Relaxed structures from a DFT study of W on Mo's site at the 1/2⟨111⟩ screw dislocation in Mo (Im-3m)

They can include metastable forms and reference structures, such as a clean host or a free molecule. Learned potentials proposed many of the starting structures, and made any amorphous part.

The defect in the dipole's cell (Mo692W), relaxed in PBEsol with the first 510 atoms held:
693
Lattice="26.8772 -24.396 1.3538 26.8772 24.396 -1.3538 0 0 8.1315" pbc="T T T"
Mo 27.551 21.079 -1.038
Mo 37.763 12.198 -0.619
Mo 14.741 12.197 -0.55
Mo 18.612 9.994 -0.378
Mo 33.944 9.976 -0.445
Mo 18.611 14.401 -0.379
Mo 33.944 14.419 -0.445
Mo 18.619 5.584 -0.28
Mo 22.465 7.778 -0.258
Mo 30.125 7.75 -0.296
Mo 26.304 9.98 -0.275
Mo 22.466 12.197 -0.3
Mo 30.128 12.197 -0.337
Mo 26.304 14.414 -0.275
Mo 22.464 16.616 -0.258
Mo 30.125 16.645 -0.294
Mo 30.104 3.303 -0.164
Mo 26.291 5.543 -0.197
Mo 26.291 18.851 -0.195
Mo 30.104 21.093 -0.162
Mo 18.591 1.157 -0.052
Mo 9.552 3.385 -0.087
Mo 22.445 3.35 -0.132
Mo 44.13 5.527 -0.096
Mo 26.25 1.105 -0.048
Mo 26.25 23.29 -0.046
Mo 40.315 3.336 0.076
Mo 9.573 7.785 0.066
Mo 33.864 -3.379 0.217
Mo 18.54 -3.298 0.217
Mo 37.721 -1.165 0.218
Mo 14.756 -1.093 0.219
Mo 40.31 7.77 0.152
Mo 46.767 -3.369 0.291
Mo 13.46 5.582 0.335
Mo 13.452 9.99 0.295
Mo 36.489 9.981 0.348
Mo 36.489 14.414 0.348
Mo 42.921 -1.168 0.367
Mo 4.481 -1.073 0.375
Mo 50.574 -1.123 0.409
Mo 36.49 5.544 0.408
Mo 14.707 -5.544 0.492
Mo 46.715 1.072 0.525
Mo 8.275 1.167 0.533
Mo 17.328 7.789 0.514
Mo 32.672 7.75 0.537
Mo 17.321 12.197 0.467
Mo 32.672 12.197 0.495
Mo 32.671 16.646 0.538
Mo 37.745 -9.991 0.606
Mo 37.737 -5.582 0.565
Mo 21.183 9.991 0.593
Mo 28.854 9.975 0.601
Mo 25.027 12.197 0.622
Mo 21.183 14.403 0.593
Mo 28.854 14.42 0.602
Mo 10.887 -7.77 0.749
Mo 36.44 1.092 0.681
Mo 13.476 1.164 0.683
Mo 32.656 3.297 0.683
Mo 17.332 3.379 0.684
Mo 28.844 5.531 0.683
Mo 21.181 5.573 0.682
Mo 25.023 7.767 0.661
Mo 25.022 16.627 0.661
Mo 21.18 18.821 0.681
Mo 28.843 18.864 0.685
Mo 41.624 -7.786 0.834
Mo 10.882 -3.336 0.824
Mo 28.804 1.088 0.845
Mo 24.998 3.333 0.777
Mo 42.866 3.307 0.773
Mo 8.274 5.585 0.841
Mo 24.997 21.062 0.779
Mo 24.946 -1.106 0.948
Mo 21.143 1.14 0.86
Mo 42.856 7.758 0.922
Mo 7.066 -5.528 0.996
Mo 41.644 -3.385 0.987
Mo 32.605 -1.158 0.952
Mo 17.288 -1.068 1.019
Mo 45.495 -5.585 1.072
Mo 39.037 1.108 1.125
Mo 12.16 3.405 1.129
Mo 39.036 5.555 1.128
Mo 12.16 7.783 1.13
Mo 39.037 9.986 1.128
Mo 49.321 -3.351 1.222
Mo 7.031 -1.067 1.238
Mo 17.254 -5.528 1.26
Mo 36.428 -3.385 1.264
Mo 45.468 -1.158 1.301
Mo 35.217 7.758 1.334
Mo 16.033 9.992 1.327
Mo 35.216 12.198 1.302
Mo 16.033 14.403 1.326
Mo 35.217 16.638 1.335
Mo 36.449 -7.785 1.418
Mo 13.438 -3.337 1.432
Mo 3.176 1.141 1.397
Mo 49.269 1.088 1.41
Mo 16.046 5.584 1.418
Mo 31.4 9.973 1.448
Mo 31.4 14.422 1.449
Mo 13.434 -12.198 1.52
Mo 13.433 -7.771 1.506
Mo 35.207 3.307 1.482
Mo 31.394 5.524 1.536
Mo 19.9 7.787 1.502
Mo 23.747 9.985 1.53
Mo 19.897 12.197 1.456
Mo 27.58 12.197 1.513
Mo 23.747 14.409 1.53
Mo 19.899 16.607 1.502
Mo 31.394 18.871 1.538
Mo 40.328 -9.991 1.648
Mo 41.633 1.091 1.572
Mo 10.846 1.166 1.581
Mo 45.417 3.297 1.571
Mo 6.988 3.379 1.576
Mo 19.891 3.368 1.649
Mo 23.737 5.558 1.61
Mo 27.576 7.757 1.552
Mo 27.576 16.637 1.553
Mo 23.736 18.836 1.611
Mo 40.336 -5.583 1.687
Mo 31.358 1.073 1.729
Mo 16.045 1.166 1.726
Mo 27.551 3.316 1.671
Mo 27.551 21.079 1.672
Mo 27.5 -23.273 1.845
Mo 9.613 -5.544 1.763
Mo 27.5 -1.123 1.845
Mo 23.697 1.122 1.766
Mo 41.583 5.543 1.848
Mo 44.204 -7.79 1.866
Mo 35.151 -1.167 1.885
Mo 19.838 -1.074 1.882
Mo 10.861 5.582 1.923
Mo 41.585 9.981 1.909
Mo 44.208 -3.379 2.035
Mo 5.78 -3.297 2.04
Mo 40.35 -1.167 2.029
Mo 9.564 -1.092 2.039
Mo 15.989 -3.308 2.129
Mo 37.763 7.77 2.105
Mo 37.763 12.198 2.091
Mo 35.15 -5.585 2.193
Mo 1.927 -1.089 2.201
Mo 48.02 -1.142 2.214
Mo 37.759 3.336 2.178
Mo 14.747 7.785 2.193
Mo 14.741 12.197 2.161
Mo 15.98 -7.759 2.277
Mo 51.823 1.105 2.303
Mo 5.729 1.157 2.31
Mo 14.768 3.384 2.347
Mo 18.612 9.994 2.332
Mo 33.944 9.976 2.265
Mo 18.611 14.401 2.332
Mo 33.944 14.419 2.266
Mo 44.165 1.067 2.373
Mo 33.943 5.527 2.351
Mo 18.619 5.584 2.431
Mo 30.125 7.75 2.415
Mo 26.304 9.98 2.436
Mo 22.466 12.197 2.411
Mo 30.128 12.197 2.373
Mo 26.304 14.414 2.436
Mo 30.125 16.645 2.417
Mo 39.037 -12.198 2.483
Mo 12.16 -9.986 2.483
Mo 39.036 -7.784 2.481
Mo 12.16 -5.555 2.483
Mo 39.037 -3.406 2.482
Mo 12.159 -1.109 2.486
Mo 30.104 3.303 2.546
Mo 26.291 5.543 2.514
Mo 22.465 7.778 2.452
Mo 22.464 16.616 2.452
Mo 26.291 18.851 2.515
Mo 30.104 21.093 2.549
Mo 33.908 1.067 2.592
Mo 9.552 3.385 2.624
Mo 22.445 3.35 2.579
Mo 44.13 5.527 2.615
Mo 26.25 1.105 2.663
Mo 18.591 1.157 2.659
Mo 26.25 23.29 2.665
Mo 42.922 -5.586 2.769
Mo 8.331 -3.307 2.838
Mo 22.392 -1.089 2.766
Mo 30.053 -1.141 2.751
Mo 40.315 3.336 2.786
Mo 9.573 7.785 2.777
Mo 33.864 -3.379 2.928
Mo 18.54 -3.298 2.928
Mo 37.721 -1.165 2.929
Mo 14.756 -1.093 2.93
Mo 40.31 7.77 2.862
Mo 46.767 -3.369 3.001
Mo 13.46 5.582 3.046
Mo 13.452 9.99 3.005
Mo 42.921 -1.168 3.078
Mo 4.481 -1.073 3.086
Mo 50.574 -1.123 3.12
Mo 36.49 5.544 3.118
Mo 36.489 9.981 3.058
Mo 36.489 14.414 3.059
Mo 14.707 -5.544 3.203
Mo 46.715 1.072 3.236
Mo 8.275 1.167 3.243
Mo 17.328 7.789 3.224
Mo 32.672 7.75 3.247
Mo 17.321 12.197 3.178
Mo 32.672 12.197 3.205
Mo 32.671 16.646 3.249
Mo 37.745 -14.406 3.317
Mo 14.708 -9.982 3.263
Mo 37.745 -9.991 3.316
Mo 37.737 -5.582 3.276
Mo 21.183 9.991 3.303
Mo 28.854 9.975 3.312
Mo 25.027 12.197 3.332
Mo 21.183 14.403 3.303
Mo 28.854 14.42 3.313
Mo 36.441 1.092 3.392
Mo 13.476 1.164 3.394
Mo 32.656 3.297 3.394
Mo 17.332 3.379 3.394
Mo 28.844 5.531 3.393
Mo 21.181 5.573 3.393
Mo 25.023 7.767 3.371
Mo 25.022 16.627 3.372
Mo 21.18 18.821 3.392
Mo 28.844 18.864 3.396
Mo 10.887 -7.77 3.459
Mo 41.624 -7.786 3.545
Mo 10.882 -3.336 3.535
Mo 24.998 3.333 3.488
Mo 42.866 3.307 3.483
Mo 24.997 21.062 3.489
Mo 21.143 1.14 3.571
Mo 28.804 1.088 3.556
Mo 8.274 5.585 3.552
Mo 42.856 7.758 3.633
Mo 7.066 -5.528 3.707
Mo 41.644 -3.385 3.697
Mo 32.605 -1.158 3.663
Mo 17.288 -1.068 3.73
Mo 24.946 -1.106 3.658
Mo 45.495 -5.585 3.782
Mo 39.037 1.108 3.835
Mo 12.16 3.405 3.839
Mo 39.036 5.555 3.839
Mo 12.16 7.783 3.84
Mo 39.037 9.986 3.839
Mo 49.321 -3.351 3.932
Mo 7.031 -1.067 3.949
Mo 17.254 -5.528 3.97
Mo 36.429 -3.385 3.975
Mo 45.468 -1.158 4.011
Mo 35.217 7.758 4.045
Mo 16.033 9.992 4.037
Mo 35.216 12.198 4.013
Mo 16.033 14.403 4.036
Mo 35.217 16.638 4.045
Mo 36.449 -7.785 4.129
Mo 13.438 -3.337 4.143
Mo 3.176 1.141 4.108
Mo 49.269 1.088 4.12
Mo 16.046 5.584 4.129
Mo 13.434 -12.198 4.23
Mo 13.433 -7.771 4.217
Mo 35.207 3.307 4.193
Mo 31.394 5.524 4.246
Mo 19.9 7.787 4.213
Mo 23.747 9.985 4.24
Mo 31.4 9.973 4.158
Mo 19.897 12.197 4.166
Mo 27.58 12.197 4.223
Mo 23.747 14.409 4.24
Mo 31.4 14.422 4.159
Mo 19.899 16.607 4.212
Mo 31.394 18.871 4.248
Mo 41.633 1.091 4.283
Mo 10.846 1.166 4.292
Mo 45.417 3.297 4.281
Mo 6.988 3.379 4.286
Mo 23.737 5.558 4.321
Mo 27.576 7.757 4.262
Mo 27.576 16.637 4.264
Mo 23.736 18.836 4.321
Mo 40.328 -9.991 4.359
Mo 40.336 -5.583 4.398
Mo 31.358 1.073 4.439
Mo 16.045 1.166 4.437
Mo 27.551 3.316 4.381
Mo 19.891 3.368 4.359
Mo 27.551 21.079 4.383
Mo 9.613 -5.544 4.473
Mo 23.697 1.122 4.476
Mo 27.5 -23.273 4.556
Mo 44.204 -7.79 4.576
Mo 35.151 -1.167 4.596
Mo 19.838 -1.074 4.593
Mo 27.5 -1.123 4.556
Mo 41.583 5.543 4.558
Mo 10.861 5.582 4.634
Mo 41.585 9.981 4.619
Mo 44.209 -3.379 4.746
Mo 40.351 -1.167 4.739
Mo 9.564 -1.092 4.749
Mo 5.78 -3.298 4.751
Mo 15.989 -3.308 4.839
Mo 37.763 7.77 4.815
Mo 37.763 12.198 4.802
Mo 35.15 -5.585 4.903
Mo 1.927 -1.089 4.911
Mo 48.02 -1.142 4.924
Mo 37.759 3.336 4.889
Mo 14.747 7.785 4.903
Mo 14.741 12.197 4.871
Mo 15.98 -7.759 4.987
Mo 51.823 1.105 5.013
Mo 5.729 1.157 5.021
Mo 18.612 9.994 5.043
Mo 33.944 9.976 4.976
Mo 18.611 14.401 5.042
Mo 33.944 14.419 4.976
Mo 44.165 1.067 5.083
Mo 14.768 3.384 5.058
Mo 33.943 5.527 5.062
Mo 18.619 5.584 5.141
Mo 30.125 7.75 5.125
Mo 26.304 9.98 5.146
Mo 22.466 12.197 5.121
Mo 30.128 12.197 5.084
Mo 26.304 14.414 5.146
Mo 30.125 16.645 5.127
Mo 39.037 -12.198 5.193
Mo 12.16 -9.986 5.193
Mo 39.036 -7.784 5.192
Mo 12.16 -5.555 5.193
Mo 39.037 -3.406 5.193
Mo 12.159 -1.109 5.196
Mo 26.291 5.543 5.224
Mo 22.465 7.778 5.163
Mo 22.464 16.616 5.163
Mo 26.291 18.851 5.226
Mo 33.908 1.067 5.302
Mo 30.104 3.303 5.257
Mo 9.552 3.385 5.334
Mo 22.445 3.35 5.289
Mo 44.13 5.527 5.325
Mo 30.104 21.093 5.259
Mo 26.25 1.105 5.373
Mo 18.591 1.157 5.369
Mo 26.25 23.29 5.375
Mo 42.922 -5.586 5.48
Mo 8.331 -3.307 5.549
Mo 22.392 -1.089 5.476
Mo 30.053 -1.141 5.462
Mo 40.315 3.336 5.497
Mo 9.573 7.785 5.487
Mo 33.864 -3.379 5.638
Mo 18.54 -3.298 5.638
Mo 37.721 -1.164 5.639
Mo 14.756 -1.093 5.64
Mo 40.31 7.77 5.573
Mo 46.767 -3.369 5.712
Mo 13.452 9.99 5.716
Mo 42.921 -1.168 5.788
Mo 4.481 -1.073 5.796
Mo 50.574 -1.123 5.83
Mo 36.49 5.544 5.829
Mo 13.46 5.582 5.756
Mo 36.489 9.981 5.769
Mo 36.489 14.414 5.769
Mo 14.707 -5.544 5.913
Mo 46.715 1.072 5.946
Mo 17.328 7.789 5.935
Mo 17.321 12.197 5.888
Mo 32.672 12.197 5.916
Mo 37.745 -14.406 6.027
Mo 14.708 -9.982 5.973
Mo 37.745 -9.991 6.027
Mo 37.737 -5.582 5.986
Mo 8.275 1.167 5.954
Mo 32.672 7.75 5.958
Mo 21.183 9.991 6.014
Mo 28.854 9.975 6.022
Mo 25.027 12.197 6.043
Mo 21.183 14.403 6.014
Mo 28.854 14.42 6.024
Mo 32.671 16.646 5.96
Mo 36.44 1.092 6.102
Mo 13.476 1.164 6.105
Mo 32.656 3.297 6.104
Mo 17.332 3.379 6.105
Mo 28.844 5.531 6.104
Mo 21.181 5.573 6.103
Mo 25.023 7.767 6.082
Mo 25.022 16.627 6.083
Mo 21.18 18.821 6.103
Mo 28.844 18.864 6.107
Mo 10.887 -7.77 6.17
Mo 10.882 -3.336 6.245
Mo 24.998 3.333 6.198
Mo 42.866 3.307 6.194
Mo 24.997 21.062 6.2
Mo 41.624 -7.786 6.255
Mo 21.143 1.14 6.281
Mo 28.804 1.088 6.266
Mo 8.274 5.585 6.262
Mo 42.856 7.758 6.343
Mo 7.066 -5.528 6.417
Mo 41.644 -3.385 6.408
Mo 32.605 -1.158 6.374
Mo 17.288 -1.068 6.44
Mo 24.946 -1.106 6.369
Mo 45.495 -5.585 6.493
Mo 39.037 1.108 6.546
Mo 39.036 5.555 6.55
Mo 39.037 9.986 6.549
Mo 49.321 -3.351 6.643
Mo 12.16 3.405 6.55
Mo 12.16 7.783 6.551
Mo 17.254 -5.528 6.681
Mo 36.428 -3.385 6.685
Mo 45.468 -1.158 6.722
Mo 7.031 -1.067 6.659
Mo 16.033 9.992 6.748
Mo 35.216 12.198 6.724
Mo 16.033 14.403 6.747
Mo 36.449 -7.785 6.839
Mo 3.176 1.141 6.819
Mo 49.269 1.088 6.83
Mo 16.046 5.584 6.839
Mo 35.217 7.758 6.756
Mo 35.217 16.638 6.756
Mo 13.434 -12.198 6.941
Mo 13.433 -7.771 6.927
Mo 13.438 -3.337 6.854
Mo 35.207 3.307 6.903
Mo 19.9 7.787 6.924
Mo 31.4 9.973 6.869
Mo 19.897 12.197 6.877
Mo 27.58 12.197 6.934
Mo 31.4 14.422 6.87
Mo 19.899 16.607 6.923
Mo 41.633 1.091 6.994
Mo 10.846 1.166 7.003
Mo 45.417 3.297 6.992
Mo 6.988 3.379 6.997
Mo 31.394 5.524 6.957
Mo 23.737 5.558 7.032
Mo 27.576 7.757 6.973
Mo 23.747 9.985 6.951
Mo 23.747 14.409 6.951
Mo 27.576 16.637 6.974
Mo 23.736 18.836 7.032
Mo 31.394 18.871 6.959
Mo 40.328 -9.991 7.069
Mo 40.336 -5.583 7.108
Mo 31.358 1.073 7.149
Mo 16.045 1.166 7.148
Mo 27.551 3.316 7.092
Mo 19.891 3.368 7.07
Mo 9.613 -5.544 7.184
Mo 23.697 1.122 7.187
Mo 27.5 -23.273 7.266
Mo 44.204 -7.79 7.287
Mo 35.152 -1.167 7.306
Mo 19.838 -1.074 7.304
Mo 27.5 -1.123 7.266
Mo 41.583 5.543 7.269
Mo 10.861 5.582 7.345
Mo 41.585 9.981 7.329
Mo 40.351 -1.167 7.449
Mo 44.209 -3.379 7.457
Mo 5.78 -3.297 7.462
Mo 15.989 -3.308 7.55
Mo 9.564 -1.092 7.46
Mo 37.763 7.77 7.526
Mo 35.15 -5.585 7.614
Mo 1.927 -1.089 7.622
Mo 48.02 -1.142 7.634
Mo 37.759 3.336 7.599
Mo 14.747 7.785 7.614
Mo 15.98 -7.759 7.698
Mo 51.823 1.105 7.724
Mo 5.729 1.157 7.732
Mo 44.165 1.067 7.793
Mo 14.768 3.384 7.769
Mo 33.943 5.527 7.772
Mo 39.037 -12.198 7.903
Mo 12.16 -9.986 7.904
Mo 39.036 -7.784 7.902
Mo 12.16 -5.555 7.904
Mo 39.037 -3.406 7.904
Mo 12.159 -1.109 7.907
Mo 33.908 1.067 8.012
Mo 42.922 -5.586 8.191
Mo 22.392 -1.089 8.187
Mo 30.053 -1.141 8.172
Mo 8.33 -3.307 8.26
Mo 37.745 -14.406 8.737
Mo 14.708 -9.982 8.684
Mo 4.43 3.368 0.609
Mo 46.68 5.524 0.719
Mo 28.752 -3.35 1.032
Mo 24.905 -18.852 1.096
Mo 24.905 -5.544 1.097
Mo 21.092 -3.304 1.065
Mo 32.579 -18.812 1.182
Mo 21.071 -16.646 1.194
Mo 28.733 -16.618 1.158
Mo 24.893 -14.415 1.176
Mo 21.067 -12.198 1.237
Mo 28.731 -12.198 1.201
Mo 24.893 -9.981 1.176
Mo 21.071 -7.75 1.196
Mo 28.733 -7.778 1.158
Mo 32.578 -5.584 1.18
Mo 17.253 -14.42 1.345
Mo 32.586 -14.402 1.279
Mo 17.253 -9.977 1.346
Mo 32.585 -9.994 1.279
Mo 36.456 -12.198 1.45
Mo 23.645 -21.08 1.938
Mo 23.645 -3.317 1.94
Mo 27.46 -18.837 2
Mo 27.46 -5.559 2.001
Mo 31.306 -3.369 1.962
Mo 23.621 -16.639 2.058
Mo 31.298 -16.609 2.109
Mo 27.451 -14.412 2.081
Mo 23.613 -12.198 2.098
Mo 27.451 -9.984 2.081
Mo 23.62 -7.757 2.06
Mo 31.297 -7.787 2.109
Mo 19.802 -5.525 2.075
Mo 19.796 -14.423 2.162
Mo 31.301 -12.198 2.155
Mo 19.796 -9.974 2.163
Mo 35.164 -14.404 2.285
Mo 15.981 -12.198 2.309
Mo 35.164 -9.993 2.284
Mo 47.969 3.302 2.419
Mo 26.199 -21.063 2.832
Mo 26.198 -3.333 2.834
Mo 22.353 -18.865 2.926
Mo 30.017 -18.822 2.93
Mo 26.174 -16.63 2.95
Mo 30.016 -5.574 2.929
Mo 22.353 -5.531 2.928
Mo 22.341 -14.421 3.009
Mo 30.015 -14.405 3.018
W 26.17 -12.198 2.99
Mo 22.341 -9.975 3.01
Mo 30.015 -9.991 3.018
Mo 26.174 -7.766 2.951
Mo 18.525 -16.647 3.072
Mo 33.87 -16.607 3.099
Mo 18.525 -12.198 3.117
Mo 33.876 -12.198 3.143
Mo 18.525 -7.75 3.074
Mo 33.869 -7.79 3.097
Mo 4.43 3.368 3.32
Mo 46.68 5.524 3.43
Mo 28.753 -21.046 3.743
Mo 28.752 -3.35 3.743
Mo 24.905 -18.852 3.806
Mo 24.905 -5.544 3.808
Mo 21.092 -3.304 3.775
Mo 32.579 -18.812 3.893
Mo 21.071 -16.646 3.905
Mo 28.733 -16.618 3.869
Mo 24.892 -14.418 3.887
Mo 21.068 -12.198 3.948
Mo 28.733 -12.198 3.912
Mo 24.891 -9.979 3.887
Mo 21.071 -7.75 3.907
Mo 28.732 -7.779 3.869
Mo 32.578 -5.584 3.891
Mo 32.586 -14.402 3.99
Mo 32.585 -9.994 3.989
Mo 17.253 -14.42 4.055
Mo 17.253 -9.977 4.056
Mo 36.456 -12.198 4.161
Mo 23.645 -21.08 4.649
Mo 27.46 -18.837 4.711
Mo 27.46 -5.559 4.711
Mo 31.306 -3.369 4.673
Mo 23.645 -3.317 4.651
Mo 23.62 -16.639 4.769
Mo 31.297 -16.608 4.82
Mo 27.45 -14.409 4.792
Mo 23.616 -12.198 4.809
Mo 27.449 -9.986 4.792
Mo 23.62 -7.757 4.771
Mo 31.297 -7.787 4.819
Mo 19.802 -5.525 4.786
Mo 19.796 -14.423 4.873
Mo 31.301 -12.198 4.866
Mo 19.796 -9.974 4.874
Mo 35.164 -14.403 4.995
Mo 15.981 -12.198 5.019
Mo 35.164 -9.993 4.995
Mo 47.969 3.302 5.129
Mo 26.199 -21.063 5.543
Mo 26.198 -3.333 5.544
Mo 22.353 -18.866 5.636
Mo 30.017 -18.822 5.64
Mo 30.016 -5.574 5.639
Mo 22.352 -5.531 5.639
Mo 26.174 -16.628 5.66
Mo 22.342 -14.421 5.72
Mo 30.014 -14.405 5.729
Mo 26.17 -12.198 5.702
Mo 22.342 -9.975 5.721
Mo 30.014 -9.991 5.729
Mo 26.174 -7.767 5.661
Mo 18.525 -16.647 5.783
Mo 33.87 -16.607 5.809
Mo 18.525 -12.198 5.827
Mo 18.525 -7.75 5.785
Mo 33.869 -7.79 5.808
Mo 33.876 -12.198 5.854
Mo 4.43 3.368 6.03
Mo 46.68 5.524 6.14
Mo 28.753 -21.046 6.454
Mo 24.906 -18.852 6.517
Mo 24.905 -5.544 6.518
Mo 28.752 -3.35 6.453
Mo 21.092 -3.304 6.486
Mo 32.579 -18.812 6.603
Mo 21.071 -16.646 6.615
Mo 28.733 -16.617 6.579
Mo 24.892 -14.416 6.598
Mo 28.732 -12.198 6.623
Mo 24.892 -9.98 6.598
Mo 21.071 -7.751 6.617
Mo 28.732 -7.779 6.579
Mo 32.578 -5.584 6.601
Mo 32.585 -14.402 6.7
Mo 21.069 -12.198 6.658
Mo 32.585 -9.994 6.7
Mo 17.253 -14.42 6.766
Mo 17.253 -9.977 6.767
Mo 36.456 -12.198 6.871
Mo 23.645 -21.08 7.359
Mo 27.46 -18.837 7.421
Mo 27.46 -5.559 7.422
Mo 31.306 -3.369 7.383
Mo 23.645 -3.317 7.361
Mo 23.621 -16.638 7.48
Mo 31.297 -16.608 7.53
Mo 27.45 -14.411 7.502
Mo 23.615 -12.198 7.519
Mo 27.45 -9.985 7.502
Mo 23.62 -7.758 7.481
Mo 31.297 -7.788 7.53
Mo 19.802 -5.525 7.496
Mo 19.796 -14.423 7.583
Mo 31.3 -12.198 7.577
Mo 19.797 -9.974 7.584
Mo 35.164 -14.404 7.706
Mo 15.981 -12.198 7.73
Mo 35.164 -9.993 7.705
Mo 47.969 3.302 7.84
Mo 26.199 -21.063 8.253
Mo 22.353 -18.865 8.347
Mo 30.016 -5.574 8.349
Mo 22.353 -5.531 8.349
Mo 26.198 -3.333 8.255
Mo 30.017 -18.822 8.35
Mo 26.174 -16.628 8.371
Mo 22.342 -14.42 8.43
Mo 30.014 -14.405 8.439
Mo 26.17 -12.198 8.41
Mo 22.342 -9.975 8.431
Mo 30.014 -9.991 8.439
Mo 26.174 -7.767 8.371
Mo 18.525 -16.647 8.493
Mo 33.87 -16.607 8.52
Mo 18.524 -12.198 8.537
Mo 18.525 -7.75 8.495
Mo 33.869 -7.79 8.518
Mo 33.876 -12.198 8.565
Mo 28.753 -21.046 9.164
